Relaxed structures: Fm-3m LiF(100) on Cmcm AgCuS(110)

4 cells of LiF(100) on 1 of AgCuS(110), with [001] along [1-10]; the film is strained by +2.3% and −1.9% in the plane and +0.1% along its normal. The learned potential PET-MAD placed the film on the substrate, for up to three pairs of terminations. DFT then relaxed up to 6 Å on each side of the interface, with the rest of the substrate held and the rest of the film rigid, and the same atoms of each slab alone.

The interface (14 Ag, 14 Cu, 36 F, 36 Li and 14 S atoms), relaxed in r2SCAN+rVV10:
114
Lattice="3.8927 0 0 0 8.1124 0 0 0 56" pbc="T T F"
Cu 1.035 6.071 7.349
S 2.981 6.085 8.061
Ag 0.075 0.081 8.847
Ag 0.077 3.973 8.85
S 1.405 2.026 9.387
Cu 2.826 6.08 10.345
Cu 3.361 2.025 10.6
S 0.901 6.085 11.463
Ag 2.067 0.04 12.106
Ag 2.072 4.019 12.109
S 3.329 2.028 12.838
Cu 0.922 6.084 13.708
Cu 1.398 2.028 13.987
S 2.884 6.084 14.857
Ag 0.166 0 15.544
Ag 0.166 4.056 15.544
S 1.341 2.028 16.232
Cu 2.826 6.084 17.102
Cu 3.303 2.028 17.381
S 0.896 6.084 18.251
Ag 2.071 0 18.939
Ag 2.071 4.056 18.939
S 3.245 2.028 19.627
Cu 0.839 6.084 20.497
Cu 1.315 2.028 20.776
S 2.801 6.084 21.646
Ag 0.083 0 22.334
Ag 0.083 4.056 22.334
S 1.258 2.028 23.022
Cu 2.744 6.084 23.892
Cu 3.22 2.028 24.171
S 0.813 6.084 25.041
Ag 2.065 4.103 25.779
Ag 2.111 8.034 25.815
S 3.213 2.028 26.401
Cu 0.712 6.077 27.283
Cu 1.273 2.025 27.476
S 2.676 6.08 28.542
Ag 0.093 4.119 29.044
Ag 0.099 8.039 29.039
S 1.172 2.023 29.739
Cu 3.116 2.02 30.539
Li 1.175 2.009 32.748
F 3.119 2.007 32.712
F 1.177 4.04 32.723
Li 1.181 6.066 32.7
F 3.127 6.064 32.72
F 1.177 8.088 32.721
Li 3.123 4.119 32.763
Li 3.122 8.013 32.761
F 1.176 2.008 34.718
Li 3.122 2.006 34.739
Li 1.177 4.042 34.704
F 3.123 4.035 34.721
F 1.178 6.064 34.718
Li 3.125 6.064 34.717
Li 1.178 8.084 34.703
F 3.123 8.093 34.721
Li 1.176 2.008 36.714
F 3.123 2.008 36.711
F 1.177 4.035 36.71
Li 3.123 4.039 36.712
Li 1.177 6.064 36.71
F 3.123 6.064 36.71
F 1.177 8.092 36.71
Li 3.123 8.088 36.712
F 1.177 2.008 38.701
Li 3.123 2.008 38.701
Li 1.177 4.036 38.701
F 3.123 4.036 38.701
F 1.177 6.064 38.701
Li 3.123 6.064 38.701
Li 1.177 8.092 38.701
F 3.123 8.092 38.701
Li 1.177 2.008 40.687
F 3.123 2.008 40.687
F 1.177 4.036 40.687
Li 3.123 4.036 40.687
Li 1.177 6.064 40.687
F 3.123 6.064 40.687
F 1.177 8.092 40.687
Li 3.123 8.092 40.687
F 1.177 2.008 42.674
Li 3.123 2.008 42.674
Li 1.177 4.036 42.674
F 3.123 4.036 42.674
F 1.177 6.064 42.674
Li 3.123 6.064 42.674
Li 1.177 8.092 42.674
F 3.123 8.092 42.674
Li 1.177 2.008 44.66
F 3.123 2.008 44.66
F 1.177 4.036 44.66
Li 3.123 4.036 44.66
Li 1.177 6.064 44.66
F 3.123 6.064 44.66
F 1.177 8.092 44.66
Li 3.123 8.092 44.66
F 1.178 2.007 46.649
F 3.125 4.035 46.649
F 1.178 6.063 46.649
F 3.125 8.091 46.649
Li 3.126 2.01 46.659
Li 1.18 4.038 46.659
Li 3.126 6.066 46.659
Li 1.18 8.094 46.659
Li 1.179 2.006 48.594
Li 3.126 4.034 48.594
Li 1.179 6.062 48.594
Li 3.126 8.091 48.594
F 3.126 2.008 48.675
F 1.179 4.036 48.675
F 3.126 6.064 48.675
F 1.179 8.092 48.675

The strained slab of Fm-3m LiF(100) alone (36 F and 36 Li atoms), relaxed in r2SCAN+rVV10:
72
Lattice="3.8927 0 0 0 8.1124 0 0 0 30.24" pbc="T T F"
F 3.123 2.005 7.147
F 1.176 4.035 7.147
F 3.123 6.062 7.147
F 1.176 8.09 7.148
Li 1.177 1.999 7.207
Li 3.123 4.031 7.206
Li 1.177 6.057 7.207
Li 3.123 8.085 7.208
Li 3.122 2.007 9.145
Li 1.175 4.033 9.146
Li 3.122 6.06 9.148
Li 1.175 8.088 9.147
F 1.176 2.006 9.158
F 3.122 4.034 9.158
F 1.176 6.062 9.159
F 3.122 8.09 9.159
Li 1.175 2.003 11.146
F 3.122 2.007 11.146
F 1.175 4.035 11.146
Li 3.121 4.031 11.147
Li 1.176 6.059 11.146
F 3.122 6.063 11.146
F 1.175 8.091 11.146
Li 3.121 8.089 11.145
F 1.175 2.007 13.136
Li 3.121 2.007 13.136
Li 1.175 4.035 13.136
F 3.121 4.035 13.136
F 1.175 6.063 13.136
Li 3.121 6.063 13.136
Li 1.175 8.091 13.136
F 3.121 8.091 13.136
Li 1.175 2.007 15.122
F 3.121 2.007 15.122
F 1.175 4.035 15.122
Li 3.121 4.035 15.122
Li 1.175 6.063 15.122
F 3.121 6.063 15.122
F 1.175 8.091 15.122
Li 3.121 8.091 15.122
F 1.175 2.007 17.108
Li 3.121 2.007 17.108
Li 1.175 4.035 17.108
F 3.121 4.035 17.108
F 1.175 6.063 17.108
Li 3.121 6.063 17.108
Li 1.175 8.091 17.108
F 3.121 8.091 17.108
Li 1.175 2.007 19.094
F 3.121 2.007 19.094
F 1.175 4.035 19.094
Li 3.121 4.035 19.094
Li 1.175 6.063 19.094
F 3.121 6.063 19.094
F 1.175 8.091 19.094
Li 3.121 8.091 19.094
F 1.176 2.006 21.083
Li 3.124 2.01 21.094
Li 1.178 4.038 21.094
F 3.123 4.035 21.083
F 1.176 6.063 21.083
Li 3.124 6.066 21.094
Li 1.178 8.094 21.094
F 3.123 8.091 21.083
Li 1.177 2.006 23.028
Li 3.124 4.034 23.028
Li 1.177 6.062 23.028
Li 3.124 8.09 23.028
F 3.124 2.007 23.11
F 1.177 4.035 23.11
F 3.124 6.063 23.11
F 1.177 8.091 23.11
